Relaxed surfaces of Ti4GaN2 (Cmcm)

Miller indices refer to the conventional cell with roughly a = 3.1 Å, b = 10.4 Å, c = 10.8 Å. A slab's termination, or an adsorbate's site, needn't be the most stable one. Unless it was free, the lattice is the bulk crystal's, which may come from another functional.

A (130) slab (8 Ga, 16 N and 32 Ti atoms), relaxed in RPBE:
56
Lattice="7.0465 0 0 0 10.8834 0 0 0 23.2437" pbc="T T F"
Ga 6.847 8.163 7.12
Ti 4.857 6.52 7.708
Ti 2.4 8.163 7.714
Ti 4.857 9.805 7.708
N 2.833 6.119 7.907
N 2.833 10.206 7.907
N 5.641 0.696 8.237
N 5.641 4.746 8.237
Ti 0.686 5.524 8.308
Ti 0.686 10.801 8.308
Ga 1.549 2.721 8.536
Ti 6.021 2.721 8.623
Ti 3.637 1.116 8.664
Ti 3.637 4.325 8.664
Ga 4.804 8.163 9.706
Ti 0.352 8.163 9.836
Ti 2.748 6.545 9.989
Ti 2.748 9.78 9.989
N 0.695 6.098 10.262
N 0.695 10.227 10.262
Ti 5.647 0.005 10.476
Ti 5.647 5.437 10.476
N 3.557 0.68 10.687
N 3.557 4.761 10.687
Ti 1.535 1.15 10.976
Ti 3.946 2.721 10.998
Ti 1.535 4.292 10.976
Ga 6.501 2.721 11.163
Ga 2.707 8.163 12.081
Ti 5.262 8.163 12.246
Ti 0.627 6.592 12.268
Ti 0.627 9.733 12.268
N 5.651 6.122 12.556
N 5.651 10.203 12.556
Ti 3.562 5.447 12.767
Ti 3.562 10.879 12.767
N 1.467 0.656 12.981
N 1.467 4.786 12.981
Ti 6.461 1.104 13.254
Ti 6.461 4.338 13.254
Ti 1.81 2.721 13.408
Ga 4.404 2.721 13.538
Ti 5.571 6.558 14.58
Ti 3.188 8.163 14.621
Ti 5.571 9.767 14.58
Ga 0.612 8.163 14.708
Ti 1.476 0.082 14.936
Ti 1.476 5.359 14.936
N 3.567 6.138 15.006
N 3.567 10.187 15.006
N 6.375 0.677 15.337
N 6.375 4.764 15.337
Ti 4.351 1.078 15.536
Ti 6.808 2.721 15.529
Ti 4.351 4.363 15.536
Ga 2.361 2.721 16.124

A (130) slab with O added as an adsorbate (8 Ga, 16 N, 1 O and 32 Ti atoms), relaxed in RPBE with the first 28 atoms held:
57
Lattice="7.0465 0 0 0 10.8834 0 0 0 23.2437" pbc="T T F"
Ga 6.847 8.163 5.87
Ti 4.857 6.52 6.458
Ti 2.4 8.163 6.464
Ti 4.857 9.805 6.458
N 2.833 6.119 6.657
N 2.833 10.206 6.657
N 5.641 0.696 6.987
N 5.641 4.746 6.987
Ti 0.686 5.524 7.058
Ti 0.686 10.801 7.058
Ga 1.549 2.721 7.286
Ti 3.637 1.116 7.414
Ti 6.021 2.721 7.373
Ti 3.637 4.325 7.414
Ga 4.804 8.163 8.456
Ti 0.352 8.163 8.586
Ti 2.748 6.545 8.739
Ti 2.748 9.78 8.739
N 0.695 6.098 9.012
N 0.695 10.227 9.012
Ti 5.647 0.005 9.226
Ti 5.647 5.437 9.226
N 3.557 0.68 9.437
N 3.557 4.761 9.437
Ti 1.535 1.15 9.726
Ti 3.946 2.721 9.748
Ti 1.535 4.292 9.726
Ga 6.501 2.721 9.913
Ga 2.702 8.162 10.844
Ti 0.62 6.59 11.018
Ti 5.256 8.162 11.009
Ti 0.62 9.735 11.018
N 5.644 6.115 11.318
N 5.644 10.21 11.318
Ti 3.561 0.01 11.529
Ti 3.561 5.431 11.529
N 1.454 0.659 11.733
N 1.454 4.782 11.733
Ti 6.446 1.119 12.008
Ti 6.446 4.323 12.008
Ti 1.784 2.721 12.107
Ga 4.368 2.721 12.258
Ti 5.543 6.543 13.343
Ti 5.542 9.781 13.342
Ti 3.17 8.162 13.397
Ga 0.594 8.163 13.457
Ti 1.517 0.128 13.697
Ti 1.516 5.314 13.697
N 3.57 6.118 13.772
N 3.57 10.207 13.772
N 6.407 0.645 14.016
N 6.407 4.797 14.016
Ti 4.389 1.183 14.358
Ti 6.743 2.721 14.398
Ti 4.389 4.259 14.357
Ga 2.21 2.72 14.764
O 5.132 2.72 15.444

A (130) slab with O added as an adsorbate (8 Ga, 16 N, 1 O and 32 Ti atoms), relaxed in RPBE with the first 28 atoms held:
57
Lattice="7.0465 0 0 0 10.8834 0 0 0 23.2437" pbc="T T F"
Ga 6.847 8.163 5.87
Ti 4.857 6.52 6.458
Ti 2.4 8.163 6.464
Ti 4.857 9.805 6.458
N 2.833 6.119 6.657
N 2.833 10.206 6.657
N 5.641 0.696 6.987
N 5.641 4.746 6.987
Ti 0.686 5.524 7.058
Ti 0.686 10.801 7.058
Ga 1.549 2.721 7.286
Ti 3.637 1.116 7.414
Ti 6.021 2.721 7.373
Ti 3.637 4.325 7.414
Ga 4.804 8.163 8.456
Ti 0.352 8.163 8.586
Ti 2.748 6.545 8.739
Ti 2.748 9.78 8.739
N 0.695 6.098 9.012
N 0.695 10.227 9.012
Ti 5.647 0.005 9.226
Ti 5.647 5.437 9.226
N 3.557 0.68 9.437
N 3.557 4.761 9.437
Ti 1.535 1.15 9.726
Ti 3.946 2.721 9.748
Ti 1.535 4.292 9.726
Ga 6.501 2.721 9.913
Ga 2.689 8.163 10.911
Ti 0.61 6.576 11.008
Ti 5.244 8.163 11.016
Ti 0.61 9.749 11.008
N 5.66 6.127 11.341
N 5.66 10.199 11.341
Ti 3.588 0.005 11.516
Ti 3.588 5.437 11.516
N 1.475 0.654 11.721
N 1.475 4.788 11.721
Ti 6.464 1.118 12.005
Ti 6.464 4.324 12.005
Ti 1.807 2.721 12.147
Ga 4.401 2.721 12.274
Ga 0.797 8.163 13.266
Ti 5.623 6.609 13.425
Ti 5.623 9.716 13.425
Ti 3.361 8.163 13.501
Ti 1.513 0.082 13.658
Ti 1.513 5.36 13.658
N 3.558 6.019 13.706
N 3.558 10.306 13.706
N 6.418 0.676 14.09
N 6.418 4.765 14.09
Ti 4.403 1.099 14.282
Ti 6.877 2.721 14.282
Ti 4.403 4.343 14.282
O 5.072 8.163 14.508
Ga 2.405 2.721 14.876

A (130) slab with H added as an adsorbate (8 Ga, 1 H, 16 N and 32 Ti atoms), relaxed in RPBE with the first 28 atoms held:
57
Lattice="7.0465 0 0 0 10.8834 0 0 0 23.2437" pbc="T T F"
Ga 6.847 8.163 5.87
Ti 4.857 6.52 6.458
Ti 2.4 8.163 6.464
Ti 4.857 9.805 6.458
N 2.833 6.119 6.657
N 2.833 10.206 6.657
N 5.641 0.696 6.987
N 5.641 4.746 6.987
Ti 0.686 5.524 7.058
Ti 0.686 10.801 7.058
Ga 1.549 2.721 7.286
Ti 3.637 1.116 7.414
Ti 6.021 2.721 7.373
Ti 3.637 4.325 7.414
Ga 4.804 8.163 8.456
Ti 0.352 8.163 8.586
Ti 2.748 6.545 8.739
Ti 2.748 9.78 8.739
N 0.695 6.098 9.012
N 0.695 10.227 9.012
Ti 5.647 0.005 9.226
Ti 5.647 5.437 9.226
N 3.557 0.68 9.437
N 3.557 4.761 9.437
Ti 1.535 1.15 9.726
Ti 3.946 2.721 9.748
Ti 1.535 4.292 9.726
Ga 6.501 2.721 9.913
Ga 2.706 8.163 10.836
Ti 0.624 6.591 11.018
Ti 5.262 8.163 11.004
Ti 0.624 9.734 11.018
N 5.649 6.121 11.316
N 5.649 10.205 11.316
Ti 3.563 0.004 11.525
Ti 3.563 5.438 11.525
N 1.463 0.655 11.735
N 1.463 4.786 11.735
Ti 6.457 1.108 12.004
Ti 6.457 4.334 12.004
Ti 1.805 2.721 12.134
Ga 4.392 2.721 12.257
Ti 5.559 6.547 13.342
Ti 5.559 9.778 13.342
Ti 3.183 8.163 13.384
Ga 0.608 8.163 13.457
Ti 1.491 0.101 13.694
Ti 1.491 5.34 13.694
N 3.563 6.122 13.76
N 3.563 10.203 13.76
N 6.389 0.667 14.064
N 6.389 4.775 14.064
Ti 4.364 1.128 14.301
Ti 6.781 2.721 14.32
Ti 4.364 4.313 14.301
Ga 2.292 2.721 14.814
H 5.112 2.721 15.28

A (130) slab with H added as an adsorbate (8 Ga, 1 H, 16 N and 32 Ti atoms), relaxed in RPBE with the first 28 atoms held:
57
Lattice="7.0465 0 0 0 10.8834 0 0 0 23.2437" pbc="T T F"
Ga 6.847 8.163 5.87
Ti 4.857 6.52 6.458
Ti 2.4 8.163 6.464
Ti 4.857 9.805 6.458
N 2.833 6.119 6.657
N 2.833 10.206 6.657
N 5.641 0.696 6.987
N 5.641 4.746 6.987
Ti 0.686 5.524 7.058
Ti 0.686 10.801 7.058
Ga 1.549 2.721 7.286
Ti 3.637 1.116 7.414
Ti 6.021 2.721 7.373
Ti 3.637 4.325 7.414
Ga 4.804 8.163 8.456
Ti 0.352 8.163 8.586
Ti 2.748 6.545 8.739
Ti 2.748 9.78 8.739
N 0.695 6.098 9.012
N 0.695 10.227 9.012
Ti 5.647 0.005 9.226
Ti 5.647 5.437 9.226
N 3.557 0.68 9.437
N 3.557 4.761 9.437
Ti 1.535 1.15 9.726
Ti 3.946 2.721 9.748
Ti 1.535 4.292 9.726
Ga 6.501 2.721 9.913
Ga 2.704 8.163 10.85
Ti 0.624 6.588 11.017
Ti 5.261 8.162 11.001
Ti 0.624 9.736 11.017
N 5.655 6.126 11.328
N 5.655 10.199 11.327
Ti 3.569 5.446 11.516
Ti 3.569 10.879 11.517
N 1.469 0.655 11.728
N 1.47 4.786 11.728
Ti 6.465 1.112 12.002
Ti 6.466 4.329 12.001
Ti 1.809 2.721 12.155
Ga 4.406 2.721 12.277
Ti 5.57 6.579 13.368
Ga 0.655 8.161 13.403
Ti 3.24 8.164 13.396
Ti 5.57 9.747 13.367
Ti 1.489 0.075 13.672
Ti 1.491 5.367 13.672
N 3.542 6.085 13.73
N 3.542 10.24 13.731
N 6.372 0.682 14.077
N 6.371 4.761 14.076
Ti 4.356 1.095 14.28
Ti 6.819 2.721 14.28
Ti 4.355 4.347 14.279
H 4.989 8.164 14.282
Ga 2.359 2.721 14.879

A (130) slab with S added as an adsorbate (8 Ga, 16 N, 1 S and 32 Ti atoms), relaxed in RPBE with the first 28 atoms held:
57
Lattice="7.0465 0 0 0 10.8834 0 0 0 23.2437" pbc="T T F"
Ga 6.847 8.163 5.87
Ti 4.857 6.52 6.458
Ti 2.4 8.163 6.464
Ti 4.857 9.805 6.458
N 2.833 6.119 6.657
N 2.833 10.206 6.657
N 5.641 0.696 6.987
N 5.641 4.746 6.987
Ti 0.686 5.524 7.058
Ti 0.686 10.801 7.058
Ga 1.549 2.721 7.286
Ti 3.637 1.116 7.414
Ti 6.021 2.721 7.373
Ti 3.637 4.325 7.414
Ga 4.804 8.163 8.456
Ti 0.352 8.163 8.586
Ti 2.748 6.545 8.739
Ti 2.748 9.78 8.739
N 0.695 6.098 9.012
N 0.695 10.227 9.012
Ti 5.647 0.005 9.226
Ti 5.647 5.437 9.226
N 3.557 0.68 9.437
N 3.557 4.761 9.437
Ti 1.535 1.15 9.726
Ti 3.946 2.721 9.748
Ti 1.535 4.292 9.726
Ga 6.501 2.721 9.913
Ga 2.703 8.163 10.832
Ti 0.62 6.588 11.015
Ti 5.263 8.163 10.993
Ti 0.62 9.737 11.015
N 5.641 6.113 11.309
N 5.641 10.212 11.309
Ti 3.554 0 11.527
Ti 3.554 5.442 11.527
N 1.454 0.662 11.737
N 1.454 4.78 11.737
Ti 6.452 1.113 12.011
Ti 6.452 4.329 12.011
Ti 1.812 2.721 12.097
Ga 4.388 2.721 12.307
Ti 5.538 6.561 13.321
Ti 5.538 9.764 13.321
Ga 0.583 8.163 13.446
Ti 3.154 8.163 13.384
Ti 1.474 0.103 13.694
Ti 1.474 5.339 13.694
N 3.546 6.146 13.764
N 3.546 10.179 13.764
N 6.37 0.645 14.023
N 6.37 4.796 14.023
Ti 4.344 1.081 14.359
Ti 6.662 2.721 14.434
Ti 4.344 4.361 14.359
Ga 2.197 2.721 14.755
S 4.93 2.721 16.118

A (130) slab with Cl added as an adsorbate (1 Cl, 8 Ga, 16 N and 32 Ti atoms), relaxed in RPBE with the first 28 atoms held:
57
Lattice="7.0465 0 0 0 10.8834 0 0 0 23.2437" pbc="T T F"
Ga 6.847 8.163 5.87
Ti 4.857 6.52 6.458
Ti 2.4 8.163 6.464
Ti 4.857 9.805 6.458
N 2.833 6.119 6.657
N 2.833 10.206 6.657
N 5.641 0.696 6.987
N 5.641 4.746 6.987
Ti 0.686 5.524 7.058
Ti 0.686 10.801 7.058
Ga 1.549 2.721 7.286
Ti 3.637 1.116 7.414
Ti 6.021 2.721 7.373
Ti 3.637 4.325 7.414
Ga 4.804 8.163 8.456
Ti 0.352 8.163 8.586
Ti 2.748 6.545 8.739
Ti 2.748 9.78 8.739
N 0.695 6.098 9.012
N 0.695 10.227 9.012
Ti 5.647 0.005 9.226
Ti 5.647 5.437 9.226
N 3.557 0.68 9.437
N 3.557 4.761 9.437
Ti 1.535 1.15 9.726
Ti 3.946 2.721 9.748
Ti 1.535 4.292 9.726
Ga 6.501 2.721 9.913
Ga 2.699 8.163 10.839
Ti 0.616 6.59 11.014
Ti 5.255 8.162 10.996
Ti 0.616 9.735 11.014
N 5.638 6.118 11.311
N 5.638 10.207 11.311
Ti 3.554 0.006 11.533
Ti 3.554 5.437 11.533
N 1.45 0.656 11.73
N 1.45 4.786 11.73
Ti 6.445 1.112 12.002
Ti 6.445 4.33 12.002
Ti 1.789 2.721 12.079
Ga 4.376 2.721 12.323
Ti 5.549 6.553 13.328
Ti 5.549 9.772 13.328
Ga 0.6 8.163 13.443
Ti 3.172 8.162 13.391
Ti 1.468 0.112 13.686
Ti 1.469 5.331 13.685
N 3.553 6.122 13.763
N 3.553 10.203 13.762
N 6.386 0.652 14.047
N 6.387 4.79 14.047
Ti 6.745 2.721 14.343
Ti 4.354 1.087 14.369
Ti 4.355 4.355 14.371
Ga 2.254 2.721 14.724
Cl 5.233 2.718 16.287

A (130) slab with Cl added as an adsorbate (1 Cl, 8 Ga, 16 N and 32 Ti atoms), relaxed in RPBE with the first 28 atoms held:
57
Lattice="7.0465 0 0 0 10.8834 0 0 0 23.2437" pbc="T T F"
Ga 6.847 8.163 5.87
Ti 4.857 6.52 6.458
Ti 2.4 8.163 6.464
Ti 4.857 9.805 6.458
N 2.833 6.119 6.657
N 2.833 10.206 6.657
N 5.641 0.696 6.987
N 5.641 4.746 6.987
Ti 0.686 5.524 7.058
Ti 0.686 10.801 7.058
Ga 1.549 2.721 7.286
Ti 3.637 1.116 7.414
Ti 6.021 2.721 7.373
Ti 3.637 4.325 7.414
Ga 4.804 8.163 8.456
Ti 0.352 8.163 8.586
Ti 2.748 6.545 8.739
Ti 2.748 9.78 8.739
N 0.695 6.098 9.012
N 0.695 10.227 9.012
Ti 5.647 0.005 9.226
Ti 5.647 5.437 9.226
N 3.557 0.68 9.437
N 3.557 4.761 9.437
Ti 1.535 1.15 9.726
Ti 3.946 2.721 9.748
Ti 1.535 4.292 9.726
Ga 6.501 2.721 9.913
Ga 2.697 8.162 10.882
Ti 0.612 6.58 11.008
Ti 5.258 8.163 11.033
Ti 0.613 9.745 11.006
N 5.65 6.12 11.332
N 5.652 10.205 11.332
Ti 3.572 0.002 11.522
Ti 3.573 5.438 11.523
N 1.468 0.656 11.723
N 1.468 4.785 11.723
Ti 6.461 1.117 12.005
Ti 6.461 4.326 12.005
Ti 1.804 2.721 12.142
Ga 4.397 2.721 12.283
Ga 0.68 8.161 13.305
Ti 5.575 6.559 13.384
Ti 5.573 9.764 13.382
Ti 3.245 8.164 13.467
Ti 1.491 0.097 13.665
Ti 1.492 5.344 13.665
N 3.53 6.052 13.693
N 3.53 10.27 13.693
N 6.389 0.689 14.087
N 6.389 4.751 14.089
Ti 4.372 1.094 14.289
Ti 6.835 2.721 14.285
Ti 4.372 4.346 14.291
Ga 2.373 2.719 14.867
Cl 4.991 8.16 15.343

A (130) slab with Cl added as an adsorbate (1 Cl, 8 Ga, 16 N and 32 Ti atoms), relaxed in RPBE with the first 28 atoms held:
57
Lattice="7.0465 0 0 0 10.8834 0 0 0 23.2437" pbc="T T F"
Ga 6.847 8.163 5.87
Ti 4.857 6.52 6.458
Ti 2.4 8.163 6.464
Ti 4.857 9.805 6.458
N 2.833 6.119 6.657
N 2.833 10.206 6.657
N 5.641 0.696 6.987
N 5.641 4.746 6.987
Ti 0.686 5.524 7.058
Ti 0.686 10.801 7.058
Ga 1.549 2.721 7.286
Ti 3.637 1.116 7.414
Ti 6.021 2.721 7.373
Ti 3.637 4.325 7.414
Ga 4.804 8.163 8.456
Ti 0.352 8.163 8.586
Ti 2.748 6.545 8.739
Ti 2.748 9.78 8.739
N 0.695 6.098 9.012
N 0.695 10.227 9.012
Ti 5.647 0.005 9.226
Ti 5.647 5.437 9.226
N 3.557 0.68 9.437
N 3.557 4.761 9.437
Ti 1.535 1.15 9.726
Ti 3.946 2.721 9.748
Ti 1.535 4.292 9.726
Ga 6.501 2.721 9.913
Ga 2.7 8.163 10.831
Ti 0.616 6.59 11.015
Ti 5.257 8.164 10.992
Ti 0.619 9.737 11.016
N 5.64 6.12 11.301
N 5.638 10.21 11.301
Ti 3.553 0.002 11.526
Ti 3.555 5.442 11.519
N 1.462 0.662 11.73
N 1.444 4.79 11.727
Ti 6.45 1.112 11.997
Ti 6.425 4.324 12.013
Ti 1.78 2.731 12.088
Ga 4.364 2.664 12.394
Ti 5.564 6.565 13.32
Ti 5.557 9.772 13.31
Ga 0.603 8.168 13.439
Ti 3.175 8.179 13.375
Ti 1.463 0.092 13.674
Ti 1.45 5.347 13.677
N 3.571 10.196 13.74
N 3.557 6.151 13.756
N 6.423 0.656 14.039
N 6.377 4.767 14.094
Ti 6.78 2.705 14.283
Ti 4.353 4.407 14.311
Ti 4.404 0.993 14.6
Ga 2.353 2.75 14.751
Cl 4.627 0.763 16.857

A (001) slab (2 Ga, 4 N and 8 Ti atoms), relaxed in RPBE with the first 8 atoms held:
14
Lattice="3.1473 0 0 1.5737 5.2312 0 0 0 23.9759" pbc="T T F"
Ti 3.147 2.576 6.154
N 1.574 1.34 6.52
Ti 3.147 0.033 7.334
N 3.147 3.827 7.829
Ti 1.574 2.567 8.33
Ga 3.147 1.145 9.934
Ti 3.147 4.312 9.934
Ti 1.574 2.532 11.542
N 3.147 3.819 12.007
Ti 1.574 5.227 12.602
N 1.574 1.409 13.274
Ti 3.147 2.741 13.815
Ti 1.574 0.798 15.173
Ga 1.574 3.913 15.686

A (001) slab with CO added as an adsorbate (1 C, 4 Ga, 8 N, 1 O and 16 Ti atoms), relaxed in RPBE with the first 18 atoms held:
30
Lattice="1.5737 5.2312 0 -6.2947 0 0 0 0 23.9759" pbc="T T F"
Ga -4.721 3.93 5.792
Ga -1.574 3.93 5.792
Ti -4.721 0.818 6.284
Ti -1.574 0.818 6.284
Ti -3.147 2.752 7.66
Ti 0 2.752 7.66
N -4.721 1.419 8.194
N -1.574 1.419 8.194
Ti -3.147 0 8.821
Ti 0 0 8.821
N -3.147 3.828 9.479
N 0 3.828 9.479
Ti -4.721 2.532 9.934
Ti -1.574 2.532 9.934
Ga -3.147 1.145 11.542
Ga 0 1.145 11.542
Ti -3.147 4.312 11.542
Ti 0 4.312 11.542
Ti -1.576 2.553 13.112
Ti -4.714 2.55 13.206
N 0.008 3.811 13.636
N -3.156 3.813 13.652
Ti -0.001 0.077 14.09
Ti -1.583 5.099 14.49
N -1.544 1.375 14.849
N -4.752 1.492 14.956
Ti -0.105 2.669 15.439
Ti -3.028 2.641 15.458
C -1.58 4.135 16.182
O -1.554 3.086 16.999

A (001) slab with CO added as an adsorbate (1 C, 4 Ga, 8 N, 1 O and 16 Ti atoms), relaxed in RPBE with the first 16 atoms held:
30
Lattice="1.5737 5.2312 0 -6.2947 0 0 0 0 23.9759" pbc="T T F"
Ti -3.147 2.576 6.154
Ti 0 2.576 6.154
N -4.721 1.34 6.52
N -1.574 1.34 6.52
Ti -3.147 0.033 7.334
Ti 0 0.033 7.334
N -3.147 3.827 7.829
N 0 3.827 7.829
Ti -4.721 2.567 8.33
Ti -1.574 2.567 8.33
Ga -3.147 1.145 9.934
Ga 0 1.145 9.934
Ti -3.147 4.312 9.934
Ti 0 4.312 9.934
Ti -4.721 2.532 11.542
Ti -1.574 2.532 11.542
N -3.146 3.814 12.012
N 0.001 3.814 12.021
Ti 0 0 12.6
Ti -1.566 5.228 12.605
N -4.712 1.396 13.281
N -1.575 1.408 13.292
Ti -3.167 2.727 13.812
Ti 0.013 2.708 13.801
Ti -4.694 0.745 15.247
Ti -1.572 0.873 15.3
Ga -1.549 3.908 15.543
Ga -4.777 3.891 15.704
C -3.305 1.183 16.618
O -2.276 1.419 17.266

A (001) slab (4 Ga, 8 N and 16 Ti atoms), relaxed in RPBE with the first 18 atoms held:
28
Lattice="1.5737 5.2312 0 -6.2947 0 0 0 0 23.9759" pbc="T T F"
Ga -4.721 3.93 5.792
Ga -1.574 3.93 5.792
Ti -4.721 0.818 6.284
Ti -1.574 0.818 6.284
Ti -3.147 2.752 7.66
Ti 0 2.752 7.66
N -4.721 1.419 8.194
N -1.574 1.419 8.194
Ti -3.147 0 8.821
Ti 0 0 8.821
N -3.147 3.828 9.479
N 0 3.828 9.479
Ti -4.721 2.532 9.934
Ti -1.574 2.532 9.934
Ga -3.147 1.145 11.542
Ga 0 1.145 11.542
Ti -3.147 4.312 11.542
Ti 0 4.312 11.542
Ti -1.573 2.568 13.15
Ti -4.72 2.568 13.15
N -3.146 3.827 13.644
N 0.002 3.827 13.644
Ti -3.144 0.033 14.141
Ti 0.002 0.033 14.141
N -4.719 1.339 14.957
N -1.571 1.34 14.958
Ti -3.145 2.572 15.322
Ti 0.004 2.572 15.322
